Relaxed structures: Fm-3m Pt(100) on F-43m ZrCoBi(100)

5 cells of Pt(100) on 2 of ZrCoBi(100), with [031] along [001]; the film is strained by −0.9% and −0.9% in the plane and +1.5% along its normal. The learned potential PET-MAD placed the film on the substrate, for up to three pairs of terminations. DFT then relaxed up to 6 Å on each side of the interface, with the rest of the substrate held and the rest of the film rigid, and the same atoms of each slab alone.

The interface (Bi16Co16Pt30Zr16), relaxed in r2SCAN+rVV10:
78
Lattice="4.361 4.361 0 -4.361 4.361 0 0 0 50.4" pbc="T T F"
Co 0.001 6.55 7.563
Bi 0.001 0.213 8.55
Bi 0.002 4.162 8.552
Zr -1.974 6.549 8.902
Zr 1.978 6.55 8.902
Co -2.178 4.366 10.307
Co 2.185 4.367 10.307
Zr 0.001 4.372 11.768
Zr 0 8.719 11.766
Bi -2.176 2.185 11.872
Bi 2.175 2.185 11.872
Co 0 2.18 13.362
Co 0 6.542 13.362
Bi 0 0 14.904
Zr -2.18 2.18 14.904
Zr 2.18 2.18 14.904
Bi 0 4.361 14.904
Co -2.18 4.361 16.446
Co 2.18 4.361 16.446
Zr 0 0 17.988
Bi -2.18 2.18 17.988
Bi 2.18 2.18 17.988
Zr 0 4.361 17.988
Co 0 2.18 19.53
Co 0 6.542 19.53
Bi 0 0 21.072
Zr -2.18 2.18 21.072
Zr 2.18 2.18 21.072
Bi 0 4.361 21.072
Co -2.18 4.361 22.614
Co 2.18 4.361 22.614
Zr 0 0 24.156
Bi -2.18 2.18 24.156
Bi 2.18 2.18 24.156
Zr 0 4.361 24.156
Co 0 2.18 25.698
Co 0 6.542 25.698
Zr -2.167 6.547 27.206
Zr 2.164 6.535 27.206
Bi 0.004 0.01 27.273
Bi -0.008 4.35 27.273
Co -2.184 4.359 28.799
Co 2.177 4.359 28.769
Bi -2.173 2.184 30.253
Bi 2.161 2.172 30.253
Zr 4.332 4.347 30.449
Zr 0.018 4.369 30.451
Co -0.007 2.177 31.56
Pt -0.009 6.539 32.195
Pt 1.816 3.072 32.992
Pt -0.904 4.024 33.004
Pt -3.475 4.691 33.005
Pt 2.529 5.642 32.99
Pt -0.009 2.177 34.942
Pt 3.482 3.892 34.944
Pt 0.86 4.822 34.944
Pt -2.653 3.042 34.952
Pt -1.727 5.671 34.953
Pt 1.74 3.043 36.923
Pt -0.875 3.923 36.928
Pt -3.505 4.791 36.928
Pt 2.602 5.671 36.923
Pt -0.01 6.537 36.928
Pt -0.009 2.176 38.901
Pt -2.626 3.048 38.901
Pt 3.479 3.921 38.901
Pt 0.863 4.793 38.901
Pt -1.754 5.665 38.901
Pt 1.735 3.049 40.889
Pt -0.881 3.921 40.889
Pt -3.498 4.793 40.889
Pt 2.607 5.665 40.889
Pt -0.009 6.537 40.889
Pt -0.009 2.178 42.828
Pt -2.625 3.05 42.828
Pt 3.48 3.922 42.828
Pt 0.864 4.794 42.828
Pt -1.753 5.667 42.828

The strained slab of Fm-3m Pt(100) alone (Pt30), relaxed in r2SCAN+rVV10:
30
Lattice="4.361 4.361 0 -4.361 4.361 0 0 0 23.04" pbc="T T F"
Pt 1.731 3.045 6.62
Pt -0.886 3.917 6.62
Pt -3.502 4.79 6.62
Pt 2.604 5.661 6.62
Pt -0.013 6.534 6.621
Pt -0.014 2.172 8.553
Pt -2.63 3.044 8.553
Pt 3.475 3.916 8.553
Pt 0.858 4.789 8.553
Pt -1.758 5.661 8.553
Pt 1.73 3.043 10.527
Pt -0.887 3.915 10.527
Pt -3.503 4.787 10.527
Pt 2.602 5.659 10.527
Pt -0.014 6.532 10.527
Pt -0.015 2.17 12.51
Pt -2.631 3.042 12.51
Pt 3.474 3.914 12.51
Pt 0.858 4.786 12.51
Pt -1.759 5.659 12.51
Pt 1.73 3.042 14.498
Pt -0.887 3.914 14.498
Pt -3.503 4.786 14.498
Pt 2.602 5.659 14.498
Pt -0.014 6.531 14.498
Pt -0.014 2.171 16.436
Pt -2.63 3.043 16.436
Pt 3.475 3.916 16.436
Pt 0.859 4.788 16.436
Pt -1.758 5.66 16.436
